Relaxed surfaces of C2TiSi (P3m1)

Miller indices refer to the conventional cell with roughly a = 3.1 Å, c = 15.1 Å. A slab's termination, or an adsorbate's site, needn't be the most stable one. Unless it was free, the lattice is the bulk crystal's, which may come from another functional.

A (10-13) slab (30 C, 15 Si and 15 Ti atoms), relaxed in r2SCAN with the first 20 atoms held:
60
Lattice="3.0856 0 0 1.5428 17.1406 0 0 0 25.7786" pbc="T T F"
C 1.543 15.107 10.903
C 3.086 9.509 10.964
Ti 3.086 13.414 11.015
C 1.543 12.128 11.343
Si 3.086 3.988 12.074
C 1.543 2.951 12.533
Si 1.543 6.627 12.463
Ti 3.086 1.089 12.556
C 3.086 5.623 12.939
Si 3.086 9.266 12.852
C 3.086 16.891 12.855
Ti 1.543 15.227 12.982
C 1.543 8.259 13.326
C 3.086 13.858 13.265
Ti 1.543 12.164 13.377
C 3.086 10.879 13.705
Si 1.543 2.738 14.436
Si 3.086 5.378 14.825
C 3.086 1.702 14.895
Ti 3.086 16.98 14.918
Si 3.085 6.318 7.112
C 1.543 5.335 7.814
Si 1.542 9.033 8.018
C 1.542 2.268 8.148
Ti 3.085 3.672 8.073
C 3.085 8.074 8.153
Ti 3.085 0.723 8.431
C 3.084 16.413 8.51
C 1.542 10.759 8.571
Si 3.085 11.797 8.564
C 3.085 13.505 8.787
Ti 1.543 14.926 8.832
Si 1.542 5.238 9.686
Si 3.085 7.854 10.104
C 3.085 4.202 10.198
Ti 1.542 2.401 10.295
C 3.085 0.99 10.491
C 1.543 6.879 10.567
Si 1.543 10.509 10.602
Ti 3.085 16.572 10.707
Si 1.56 7.957 15.165
C 1.539 15.6 15.19
C 1.54 4.405 15.283
Ti 3.085 14.084 15.325
C 3.095 7.024 15.572
C 1.546 12.538 15.644
Ti 3.098 11.122 15.78
C 1.8 9.278 16.552
Si 3.056 1.473 16.899
C 1.52 0.357 17.106
Ti 1.531 15.931 17.229
Si 1.467 4.115 17.285
Si 2.939 6.774 17.45
C 3.015 3.153 17.564
C 2.457 8.67 17.606
C 3.068 14.48 17.554
Ti 1.524 13.065 17.663
C 1.398 5.897 17.871
C 3.036 11.587 18.16
Ti 1.54 10.317 18.367

A (11-20) slab (42 C, 21 Si and 21 Ti atoms), relaxed in r2SCAN:
84
Lattice="5.3444 0 0 0 15.1504 0 0 0 23.9568" pbc="T T F"
Si 3.776 8.193 7.161
C 5.071 15.092 7.34
Ti 3.382 1.094 7.448
C 1.645 2.428 7.432
C 3.573 10 7.379
C 1.771 12.593 7.376
Ti 5.288 3.609 7.507
C 3.595 4.949 7.453
Ti 1.912 6.297 7.493
C 0.127 7.451 7.464
Si 2.017 10.844 7.566
Si 0.199 13.395 7.632
C 4.388 2.378 8.818
Ti 4.479 6.04 8.847
Si 4.483 10.718 8.814
C 2.615 15.115 8.758
Ti 0.778 1.051 8.855
Ti 2.609 3.604 8.852
C 0.893 4.886 8.863
Si 0.926 8.263 8.897
C 0.921 10.108 8.886
C 4.45 12.597 8.89
Si 2.694 13.281 8.851
C 2.67 7.466 9.013
C 1.717 2.364 10.442
Si 3.593 8.258 10.439
C 3.602 10.115 10.431
Si 1.825 10.781 10.444
C 1.812 12.639 10.433
C 5.284 15.091 10.422
Ti 3.498 1 10.468
Ti 5.298 3.529 10.467
C 3.536 4.87 10.465
Ti 1.774 5.978 10.463
C 0.027 7.578 10.473
Si 0.018 13.266 10.457
Ti 0.876 1.014 11.978
C 4.401 2.359 11.978
Ti 2.629 3.521 11.978
C 0.846 4.847 11.978
Ti 4.425 5.958 11.978
C 2.688 7.551 11.978
Si 0.908 8.273 11.978
C 0.928 10.128 11.978
Si 4.479 10.752 11.978
C 4.464 12.607 11.978
Si 2.689 13.284 11.978
C 2.651 15.111 11.978
Ti 3.498 1 13.489
C 1.717 2.364 13.515
Ti 5.298 3.529 13.49
C 3.536 4.87 13.492
Ti 1.774 5.978 13.493
C 0.027 7.578 13.483
Si 3.593 8.258 13.517
C 3.602 10.115 13.526
Si 1.825 10.781 13.513
C 1.812 12.639 13.524
Si 0.018 13.266 13.5
C 5.284 15.091 13.534
C 2.67 7.466 14.944
Ti 0.778 1.051 15.102
C 4.388 2.378 15.138
Ti 2.609 3.604 15.105
C 0.893 4.886 15.094
Ti 4.479 6.04 15.11
Si 0.926 8.263 15.06
C 0.921 10.108 15.071
Si 4.483 10.718 15.143
C 4.45 12.597 15.067
Si 2.694 13.281 15.106
C 2.615 15.115 15.199
Si 0.199 13.395 16.325
Ti 5.288 3.609 16.45
Si 2.017 10.844 16.39
Ti 3.382 1.094 16.509
C 1.645 2.428 16.524
C 3.595 4.949 16.504
Ti 1.912 6.297 16.464
C 0.127 7.451 16.493
C 3.573 10 16.578
C 1.771 12.593 16.58
C 5.071 15.092 16.617
Si 3.776 8.193 16.795

A (10-13) slab (60 C, 30 Si and 30 Ti atoms), relaxed in r2SCAN with the first 42 atoms held:
120
Lattice="6.1712 0 0 1.5428 17.1406 0 0 0 26.5097" pbc="T T F"
C 3.086 3.5 11.224
C 6.171 3.5 11.224
Si 1.543 13.016 11.221
Si 4.628 13.016 11.221
C 1.543 9.373 11.309
C 4.628 9.373 11.309
Ti 1.543 1.836 11.351
Ti 4.628 1.836 11.351
C 3.086 0.466 11.635
C 6.171 0.466 11.635
C 3.086 12.008 11.696
C 6.171 12.008 11.696
Ti 3.086 15.913 11.746
Ti 6.171 15.913 11.746
C 1.543 14.628 12.074
C 4.628 14.628 12.074
Si 3.086 6.487 12.805
Si 6.171 6.487 12.805
Si 1.543 9.127 13.194
Si 4.628 9.127 13.194
Ti 3.086 3.589 13.287
Ti 6.171 3.589 13.287
C 1.543 5.451 13.264
C 4.628 5.451 13.264
C 1.543 2.25 13.586
C 4.628 2.25 13.586
Si 3.086 11.766 13.583
Si 6.171 11.766 13.583
Ti 3.086 0.586 13.713
Ti 6.171 0.586 13.713
C 3.086 8.123 13.671
C 6.171 8.123 13.671
C 3.086 16.357 13.997
C 6.171 16.357 13.997
C 1.543 10.759 14.057
C 4.628 10.759 14.057
Ti 1.543 14.663 14.108
Ti 4.628 14.663 14.108
C 3.086 13.378 14.436
C 6.171 13.378 14.436
Si 1.543 5.237 15.167
Si 4.628 5.237 15.167
Si 3.085 8.868 7.885
Si 6.171 8.867 7.887
C 1.54 15.943 7.887
C 2.841 15.984 8.164
C 6.41 15.987 8.167
C 1.543 7.871 8.549
C 4.628 7.871 8.55
Si 4.628 11.666 8.739
Ti 3.086 6.174 8.804
Ti 6.171 6.178 8.809
Si 1.543 11.661 8.763
C 1.542 4.754 8.871
C 4.63 4.754 8.871
C 3.086 10.666 8.89
C 6.17 10.666 8.888
C 1.561 1.695 9.191
C 4.611 1.695 9.191
Ti 3.086 3.233 9.157
Ti 6.172 3.255 9.152
Ti 3.087 0.269 9.263
C 1.542 13.392 9.323
C 4.628 13.419 9.268
Si 3.086 14.544 9.34
Si 6.169 14.543 9.341
Ti 6.172 0.36 9.44
Si 1.544 7.739 10.424
Si 4.627 7.738 10.424
Si 3.086 10.363 10.838
Si 6.171 10.363 10.837
C 3.086 6.695 10.925
C 6.171 6.701 10.929
Ti 1.545 4.88 11.025
Ti 4.626 4.88 11.025
Si 3.071 7.805 15.542
C 3.087 4.179 15.558
C 6.173 4.178 15.557
Si 6.172 7.817 15.554
Ti 1.547 2.461 15.654
Ti 4.635 2.461 15.654
C 3.091 1.002 15.909
C 6.175 0.999 15.913
Si 4.593 10.421 15.931
Si 1.549 10.529 15.931
C 1.539 6.859 16.034
C 4.625 6.865 16.023
Ti 3.088 16.61 16.047
Ti 6.174 16.606 16.049
C 3.058 9.468 16.309
C 1.546 15.074 16.333
C 4.627 15.072 16.342
C 6.183 9.542 16.391
Ti 3.04 13.629 16.437
Ti 6.221 13.601 16.475
C 1.506 12.116 16.887
C 4.4 11.635 17.423
Si 3.098 3.915 17.673
Si 6.192 3.922 17.684
C 1.556 2.826 17.841
C 4.643 2.833 17.842
Ti 3.094 1.245 17.939
Ti 6.181 1.238 17.941
Si 4.656 6.491 18.033
Si 1.592 6.529 18.056
Si 6.234 8.908 18.141
Si 3.196 9.187 18.173
C 3.115 5.569 18.317
C 6.213 5.588 18.32
Ti 4.64 15.499 18.334
C 3.096 16.931 18.259
C 6.184 16.927 18.261
Ti 1.552 15.476 18.377
C 3.756 11.024 18.491
C 4.683 8.233 18.623
C 1.647 8.323 18.648
Ti 1.638 12.553 18.74
C 6.25 13.911 18.779
C 3.093 13.994 18.778
Ti 4.601 12.783 19.098

A (10-12) slab (60 C, 30 Si and 30 Ti atoms), relaxed in r2SCAN with the first 46 atoms held:
120
Lattice="6.1712 0 0 0 16.0654 0 0 0 27.3001" pbc="T T F"
Si 1.543 6.329 11.487
Si 4.628 6.329 11.487
Si 0 8.997 11.484
Si 3.086 8.997 11.484
Si 1.543 11.664 11.481
Si 4.628 11.664 11.481
Ti 0 14.608 11.574
Ti 3.086 14.608 11.574
C 0 5.371 12.094
C 3.086 5.371 12.094
C 1.543 8.074 12.103
C 4.628 8.074 12.103
C 0 10.738 12.098
C 3.086 10.738 12.098
C 1.543 13.385 12.087
C 4.628 13.385 12.087
Ti 1.543 3.533 12.39
Ti 4.628 3.533 12.39
C 0 2.253 12.883
C 3.086 2.253 12.883
Ti 1.543 0.625 13.253
Ti 4.628 0.625 13.253
C 0 15.378 13.735
C 3.086 15.378 13.735
Si 0 5.44 14.007
Si 3.086 5.44 14.007
Si 1.543 8.108 14.004
Si 4.628 8.108 14.004
Si 0 10.776 14.001
Si 3.086 10.776 14.001
Ti 1.543 13.719 14.094
Ti 4.628 13.719 14.094
C 1.543 4.482 14.614
C 4.628 4.482 14.614
C 0 7.185 14.623
C 3.086 7.185 14.623
C 1.543 9.849 14.618
C 4.628 9.849 14.618
C 0 12.496 14.607
C 3.086 12.496 14.607
Ti 0 2.644 14.91
Ti 3.086 2.644 14.91
C 1.543 1.364 15.403
C 4.628 1.364 15.403
Ti 0 15.801 15.773
Ti 3.086 15.801 15.773
Ti 1.542 5.332 7.604
C 0.105 4.019 7.947
C 2.981 4.017 7.95
Ti 4.627 2.591 8.342
Ti 1.543 2.521 8.391
C 3.098 1.135 8.654
C 6.158 1.138 8.664
Si 3.126 7.056 8.779
Si 6.132 7.055 8.78
Si 4.628 9.805 9.065
Si 1.543 9.808 9.245
Ti 1.543 15.741 9.162
Ti 4.628 15.759 9.15
Si 3.093 12.633 9.324
Si 6.164 12.633 9.321
C 0.001 14.354 9.29
C 3.084 14.353 9.302
C 0.004 8.898 9.505
C 3.082 8.898 9.506
C 1.543 11.61 9.494
C 4.628 11.6 9.502
C 1.543 6.169 9.625
C 4.629 6.244 9.663
Ti 3.107 4.527 9.882
Ti 6.149 4.526 9.883
C 1.542 3.11 10.398
C 4.629 3.122 10.361
Ti 3.088 1.586 10.801
Ti 6.169 1.584 10.796
C 1.542 0.131 11.168
C 4.63 0.136 11.163
C 1.533 14.37 16.274
C 4.65 14.383 16.28
Si 1.54 4.528 16.542
Si 4.626 4.528 16.543
Si 0.009 7.142 16.518
Si 3.082 7.109 16.503
Si 4.633 9.746 16.506
Si 1.576 9.789 16.476
Ti 3.068 12.948 16.574
Ti 0.009 12.981 16.601
C 0.026 8.917 17.032
C 3.082 8.851 16.988
C 3.08 3.523 17.084
C 6.166 3.597 17.069
C 1.546 6.273 17.134
C 4.625 6.279 17.133
C 1.948 11.364 17.44
Ti 1.587 1.84 17.472
Ti 4.562 1.847 17.468
C 3.071 0.438 17.852
C 4.549 11.081 17.938
C 6.149 0.503 18.058
Ti 1.542 15.037 18.242
Ti 4.578 15.062 18.21
C 3.105 11.005 18.497
C 6.15 13.699 18.844
Si 3.019 9.022 18.876
Si 6.093 9.029 18.935
C 2.996 13.744 18.92
Si 6.155 3.842 19.075
Si 1.517 6.38 19.148
C 5.626 10.87 19.062
Ti 1.459 12.262 19.146
Si 4.578 6.342 19.165
Si 3.061 3.625 19.267
C 4.541 8.188 19.394
Ti 4.598 12.518 19.402
C 1.434 2.713 19.524
C 4.696 2.722 19.523
C 3.043 5.417 19.548
C 1.487 8.241 19.453
C 6.143 5.54 19.595
Ti 6.148 1.484 19.879

A (10-15) slab (36 C, 18 Si and 18 Ti atoms), relaxed in r2SCAN with the first 28 atoms held:
72
Lattice="3.0856 0 0 1.5428 20.2003 0 0 0 26.5293" pbc="T T F"
C 1.543 15.629 11.141
Ti 3.086 17 11.163
Si 3.086 6.449 11.358
Si 3.086 19.931 11.372
C 1.543 5.358 11.584
C 1.543 18.816 11.576
Si 3.086 2.206 12.368
Ti 1.543 9.143 12.547
C 1.543 1.119 12.596
C 3.086 7.817 12.565
C 3.086 10.816 12.834
Ti 1.543 12.213 12.879
C 3.086 13.862 13.145
Ti 1.543 15.233 13.167
Si 1.543 4.681 13.363
Si 1.543 18.164 13.376
C 3.086 3.591 13.589
C 3.086 17.049 13.581
Si 1.543 0.439 14.372
C 1.543 6.049 14.569
Ti 3.086 7.376 14.551
C 1.543 19.552 14.6
C 1.543 9.048 14.839
Ti 3.086 10.446 14.883
C 1.543 12.094 15.149
Ti 3.086 13.465 15.171
Si 3.086 2.914 15.367
Si 3.086 16.396 15.38
C 3.086 2.203 7.623
Si 1.543 3.044 7.626
C 1.543 8.933 7.612
Si 3.085 9.877 7.702
C 1.543 4.717 8.426
C 3.085 11.537 8.35
Si 3.086 5.696 8.557
Ti 1.543 12.832 8.692
C 3.085 14.422 8.772
Ti 1.543 15.788 9.026
C 3.086 17.405 9.077
Si 3.086 1.363 9.269
Si 1.543 8.234 9.314
Ti 1.543 18.724 9.345
C 1.543 0.301 9.581
C 3.085 7.143 9.577
Si 1.543 3.913 10.417
C 1.542 9.616 10.515
C 3.086 2.841 10.56
Ti 3.085 10.969 10.574
C 1.543 12.583 10.771
Ti 3.085 14.036 10.946
C 1.538 1.874 15.504
C 1.54 15.284 15.56
Si 1.497 18.988 16.469
Ti 1.561 5.796 16.641
C 3.049 17.883 16.65
C 3.091 7.218 16.85
Ti 1.543 8.813 16.875
C 3.345 3.86 17
C 3.082 10.34 17.124
Ti 1.54 11.831 17.16
Si 1.426 1.211 17.281
C 3.078 13.422 17.433
C 2.973 0.265 17.544
Si 1.533 14.505 17.474
C 0.974 3.045 17.876
Si 3.064 16.797 18.138
C 1.521 15.998 18.522
Ti 3.061 7.215 18.915
Ti 3.077 4.426 18.999
C 1.5 5.748 19.076
C 1.531 8.751 19.148
Ti 3.078 10.07 19.109
